Relaxed structures from a DFT study of HN(CH3)2 adsorbed on Al/Ir-terminated IrAl(110)

They can include metastable forms and reference structures, such as a clean host or a free molecule. Learned potentials proposed many of the starting structures, and made any amorphous part.

A slab (Al32C2H7Ir32N), relaxed in rev-vdW-DF2 with the first 32 atoms held:
74
Lattice="10.4141 0 0 -3.4714 9.8185 0 0 0 22.5" pbc="T T F"
Ir 0.868 1.227 6
Al 3.471 1.227 6
Ir 6.075 1.227 6
Al 8.678 1.227 6
Al 0 3.682 6
Ir 2.603 3.682 6
Al 5.207 3.682 6
Ir 7.81 3.682 6
Ir -0.868 6.136 6
Al 1.736 6.136 6
Ir 4.339 6.136 6
Al 6.943 6.136 6
Al -1.736 8.591 6
Ir 0.868 8.591 6
Al 3.471 8.591 6
Ir 6.075 8.591 6
Al 0 0 8.126
Ir 2.603 0 8.126
Al 5.207 0 8.126
Ir 7.81 0 8.126
Ir -0.868 2.455 8.126
Al 1.736 2.455 8.126
Ir 4.339 2.455 8.126
Al 6.943 2.455 8.126
Al -1.736 4.909 8.126
Ir 0.868 4.909 8.126
Al 3.471 4.909 8.126
Ir 6.075 4.909 8.126
Ir -2.603 7.364 8.126
Al 0 7.364 8.126
Ir 2.603 7.364 8.126
Al 5.207 7.364 8.126
Ir 0.871 1.224 10.195
Ir 6.079 1.229 10.195
Ir 2.599 3.681 10.194
Ir 7.806 3.684 10.195
Ir -0.867 6.132 10.194
Ir 4.301 6.163 10.217
Ir 0.905 8.564 10.216
Ir 6.075 8.596 10.195
Al 3.472 1.224 10.274
Al 8.684 1.235 10.271
Al -0.006 3.673 10.271
Al 5.206 3.686 10.273
Al 1.73 6.128 10.319
Al 6.939 6.136 10.274
Al -1.731 8.591 10.273
Al 3.477 8.599 10.318
Ir 7.84 0.043 12.299
Ir 4.336 2.46 12.279
Ir 9.545 2.452 12.285
Ir 0.834 4.861 12.293
Ir 6.063 4.916 12.275
Ir -2.598 7.362 12.279
Ir -0.857 9.81 12.275
Al 5.218 0.046 12.431
Al 3.454 4.878 12.437
Al -0.024 7.337 12.436
Ir 2.608 7.37 12.447
Al 5.246 7.389 12.43
Al 0.021 0.009 12.543
Al 1.731 2.425 12.539
Al 6.944 2.478 12.543
Al 8.652 4.896 12.539
N 2.713 7.519 14.691
H 3.301 8.364 14.742
H 4.423 6.28 14.973
H 0.956 8.69 14.977
H 2.847 5.499 15.29
H 0.774 6.939 15.289
C 3.423 6.429 15.402
C 1.443 7.803 15.403
H 3.516 6.67 16.475
H 1.638 7.971 16.477

A slab (Al32C2H7Ir32N), relaxed in rev-vdW-DF2 with the first 32 atoms held:
74
Lattice="10.4141 0 0 -3.4714 9.8185 0 0 0 22.5" pbc="T T F"
Ir 0.868 1.227 6
Al 3.471 1.227 6
Ir 6.075 1.227 6
Al 8.678 1.227 6
Al 0 3.682 6
Ir 2.603 3.682 6
Al 5.207 3.682 6
Ir 7.81 3.682 6
Ir -0.868 6.136 6
Al 1.736 6.136 6
Ir 4.339 6.136 6
Al 6.943 6.136 6
Al -1.736 8.591 6
Ir 0.868 8.591 6
Al 3.471 8.591 6
Ir 6.075 8.591 6
Al 0 0 8.126
Ir 2.603 0 8.126
Al 5.207 0 8.126
Ir 7.81 0 8.126
Ir -0.868 2.455 8.126
Al 1.736 2.455 8.126
Ir 4.339 2.455 8.126
Al 6.943 2.455 8.126
Al -1.736 4.909 8.126
Ir 0.868 4.909 8.126
Al 3.471 4.909 8.126
Ir 6.075 4.909 8.126
Ir -2.603 7.364 8.126
Al 0 7.364 8.126
Ir 2.603 7.364 8.126
Al 5.207 7.364 8.126
Ir 0.866 1.225 10.2
Ir 6.077 1.227 10.194
Ir 2.604 3.682 10.194
Ir 7.811 3.681 10.195
Ir -0.868 6.136 10.196
Ir 4.338 6.135 10.195
Ir 0.867 8.59 10.195
Ir 6.077 8.594 10.2
Al 3.47 1.227 10.271
Al 8.679 1.228 10.278
Al 0.002 3.682 10.273
Al 5.2 3.69 10.28
Al 1.743 6.128 10.283
Al 6.941 6.137 10.275
Al -1.736 8.591 10.277
Al 3.474 8.591 10.271
Ir 2.607 0.001 12.278
Ir 7.807 0 12.279
Ir -0.868 2.46 12.28
Ir 4.332 2.464 12.27
Ir 0.878 4.899 12.281
Ir 6.062 4.917 12.28
Ir -2.602 7.36 12.28
Ir 2.618 7.358 12.272
Al 0.001 0.001 12.515
Al 5.207 0.001 12.503
Al 1.739 2.461 12.495
Al 6.941 2.459 12.498
Al 8.675 4.909 12.514
Al 0.004 7.36 12.492
Al 5.206 7.358 12.494
Al 3.452 4.9 12.875
N 3.639 4.938 14.972
H 4.634 5.203 15.03
H 4.125 2.884 15.136
H 3.007 6.949 15.17
H 2.437 3.299 15.536
H 1.765 5.725 15.52
C 3.483 3.623 15.635
C 2.828 5.976 15.649
H 3.741 3.692 16.704
H 3.073 6.028 16.722

A slab (Al32C2H7Ir32N), relaxed in rev-vdW-DF2 with the first 32 atoms held:
74
Lattice="10.4141 0 0 -3.4714 9.8185 0 0 0 22.5" pbc="T T F"
Ir 0.868 1.227 6
Al 3.471 1.227 6
Ir 6.075 1.227 6
Al 8.678 1.227 6
Al 0 3.682 6
Ir 2.603 3.682 6
Al 5.207 3.682 6
Ir 7.81 3.682 6
Ir -0.868 6.136 6
Al 1.736 6.136 6
Ir 4.339 6.136 6
Al 6.943 6.136 6
Al -1.736 8.591 6
Ir 0.868 8.591 6
Al 3.471 8.591 6
Ir 6.075 8.591 6
Al 0 0 8.126
Ir 2.603 0 8.126
Al 5.207 0 8.126
Ir 7.81 0 8.126
Ir -0.868 2.455 8.126
Al 1.736 2.455 8.126
Ir 4.339 2.455 8.126
Al 6.943 2.455 8.126
Al -1.736 4.909 8.126
Ir 0.868 4.909 8.126
Al 3.471 4.909 8.126
Ir 6.075 4.909 8.126
Ir -2.603 7.364 8.126
Al 0 7.364 8.126
Ir 2.603 7.364 8.126
Al 5.207 7.364 8.126
Ir 0.871 1.228 10.194
Ir 6.083 1.222 10.197
Ir 2.599 3.685 10.194
Ir 7.808 3.681 10.196
Ir 4.34 6.133 10.194
Ir -0.905 6.163 10.218
Ir 0.868 8.594 10.196
Ir 6.112 8.565 10.216
Al 3.48 1.237 10.266
Al 8.68 1.223 10.277
Al -0.001 3.686 10.275
Al 5.2 3.67 10.266
Al 1.731 6.136 10.275
Al 6.94 6.13 10.315
Al -1.731 8.596 10.315
Al 3.476 8.591 10.277
Ir 2.639 0.049 12.281
Ir -0.867 2.457 12.282
Ir 4.343 2.452 12.284
Ir 0.865 4.911 12.277
Ir 6.041 4.859 12.281
Ir 2.601 7.362 12.282
Ir 4.357 9.806 12.282
Al 0.012 0.037 12.428
Al 8.678 4.876 12.448
Ir -2.581 7.348 12.448
Al 5.176 7.34 12.428
Al 0.031 7.375 12.448
Al 5.237 0.011 12.538
Al 6.943 2.423 12.538
Al 1.744 2.481 12.537
Al 3.449 4.893 12.537
N 7.685 7.454 14.703
H 6.85 8.042 14.813
H 6.543 5.676 14.927
H -1.439 9.127 14.927
H 8.279 5.519 15.31
H -0.707 7.545 15.31
C 7.401 6.174 15.399
C -1.619 8.152 15.399
H 7.197 6.36 16.468
H -1.864 8.282 16.467

A slab (Al32C2H7Ir32N), relaxed in rev-vdW-DF2 with the first 32 atoms held:
74
Lattice="10.4141 0 0 -3.4714 9.8185 0 0 0 22.5" pbc="T T F"
Ir 0.868 1.227 6
Al 3.471 1.227 6
Ir 6.075 1.227 6
Al 8.678 1.227 6
Al 0 3.682 6
Ir 2.603 3.682 6
Al 5.207 3.682 6
Ir 7.81 3.682 6
Ir -0.868 6.136 6
Al 1.736 6.136 6
Ir 4.339 6.136 6
Al 6.943 6.136 6
Al -1.736 8.591 6
Ir 0.868 8.591 6
Al 3.471 8.591 6
Ir 6.075 8.591 6
Al 0 0 8.126
Ir 2.603 0 8.126
Al 5.207 0 8.126
Ir 7.81 0 8.126
Ir -0.868 2.455 8.126
Al 1.736 2.455 8.126
Ir 4.339 2.455 8.126
Al 6.943 2.455 8.126
Al -1.736 4.909 8.126
Ir 0.868 4.909 8.126
Al 3.471 4.909 8.126
Ir 6.075 4.909 8.126
Ir -2.603 7.364 8.126
Al 0 7.364 8.126
Ir 2.603 7.364 8.126
Al 5.207 7.364 8.126
Ir 0.87 1.227 10.195
Ir 6.073 1.224 10.199
Ir 2.604 3.68 10.195
Ir 7.812 3.683 10.193
Ir -0.869 6.135 10.193
Ir 4.338 6.138 10.196
Ir 0.87 8.594 10.199
Ir 6.073 8.592 10.196
Al 3.471 1.227 10.275
Al 8.678 1.228 10.272
Al -0.009 3.688 10.284
Al 5.209 3.683 10.275
Al 1.735 6.136 10.272
Al 6.951 6.131 10.28
Al -1.736 8.589 10.276
Al 3.471 8.591 10.28
Ir 2.601 0.001 12.278
Ir 7.816 0.004 12.28
Ir 4.337 2.456 12.278
Ir 9.534 2.463 12.277
Ir 0.856 4.918 12.276
Ir 6.092 4.91 12.278
Ir 7.816 7.346 12.279
Ir 2.602 7.357 12.28
Al 1.729 2.459 12.498
Al 6.946 2.465 12.48
Al 3.473 4.907 12.508
Al -0.009 7.357 12.479
Al 5.207 7.364 12.501
Al -3.469 9.817 12.509
Al 1.738 9.817 12.514
Al 8.676 4.91 12.893
N -1.587 4.795 14.994
H -0.774 4.167 15.071
H -0.3 6.454 15.249
H 7.549 3.129 15.26
H 6.762 4.722 15.43
H -2.04 6.81 15.428
C 7.672 4.147 15.655
C -1.251 6.078 15.651
H 7.824 4.097 16.746
H -1.159 5.946 16.741

A slab (Al32C2H7Ir32N), relaxed in rev-vdW-DF2 with the first 32 atoms held:
74
Lattice="10.4141 0 0 -3.4714 9.8185 0 0 0 22.5" pbc="T T F"
Ir 0.868 1.227 6
Al 3.471 1.227 6
Ir 6.075 1.227 6
Al 8.678 1.227 6
Al 0 3.682 6
Ir 2.603 3.682 6
Al 5.207 3.682 6
Ir 7.81 3.682 6
Ir -0.868 6.136 6
Al 1.736 6.136 6
Ir 4.339 6.136 6
Al 6.943 6.136 6
Al -1.736 8.591 6
Ir 0.868 8.591 6
Al 3.471 8.591 6
Ir 6.075 8.591 6
Al 0 0 8.126
Ir 2.603 0 8.126
Al 5.207 0 8.126
Ir 7.81 0 8.126
Ir -0.868 2.455 8.126
Al 1.736 2.455 8.126
Ir 4.339 2.455 8.126
Al 6.943 2.455 8.126
Al -1.736 4.909 8.126
Ir 0.868 4.909 8.126
Al 3.471 4.909 8.126
Ir 6.075 4.909 8.126
Ir -2.603 7.364 8.126
Al 0 7.364 8.126
Ir 2.603 7.364 8.126
Al 5.207 7.364 8.126
Ir 0.868 1.224 10.194
Ir 6.037 1.254 10.218
Ir 2.64 3.656 10.216
Ir 7.811 3.684 10.196
Ir -0.86 6.131 10.197
Ir 4.343 6.137 10.194
Ir 0.865 8.59 10.196
Ir 6.071 8.594 10.194
Al 3.469 1.221 10.315
Al 8.674 1.227 10.275
Al 0.004 3.682 10.277
Al 5.212 3.686 10.315
Al 1.737 6.132 10.277
Al 6.952 6.146 10.266
Al -1.742 8.579 10.266
Al 3.47 8.595 10.275
Ir 7.808 0.002 12.277
Ir 9.544 2.453 12.282
Ir 0.885 4.897 12.283
Ir 6.11 4.957 12.282
Ir -2.6 7.361 12.284
Ir 2.604 7.366 12.282
Ir -0.902 9.768 12.281
Al 1.704 2.43 12.428
Ir 4.361 2.438 12.448
Al 6.974 2.466 12.448
Al 3.484 4.946 12.428
Al 1.735 9.785 12.448
Al -1.706 4.92 12.538
Al 0 7.332 12.537
Al 5.215 7.39 12.537
Al 6.92 9.802 12.537
N 4.213 2.541 14.704
H 3.385 3.137 14.814
H 3.055 0.773 14.926
H 5.519 4.202 14.929
H 4.79 0.601 15.311
H 6.237 2.612 15.308
C 3.917 1.263 15.399
C 5.331 3.228 15.399
H 3.714 1.451 16.467
H 5.09 3.357 16.468
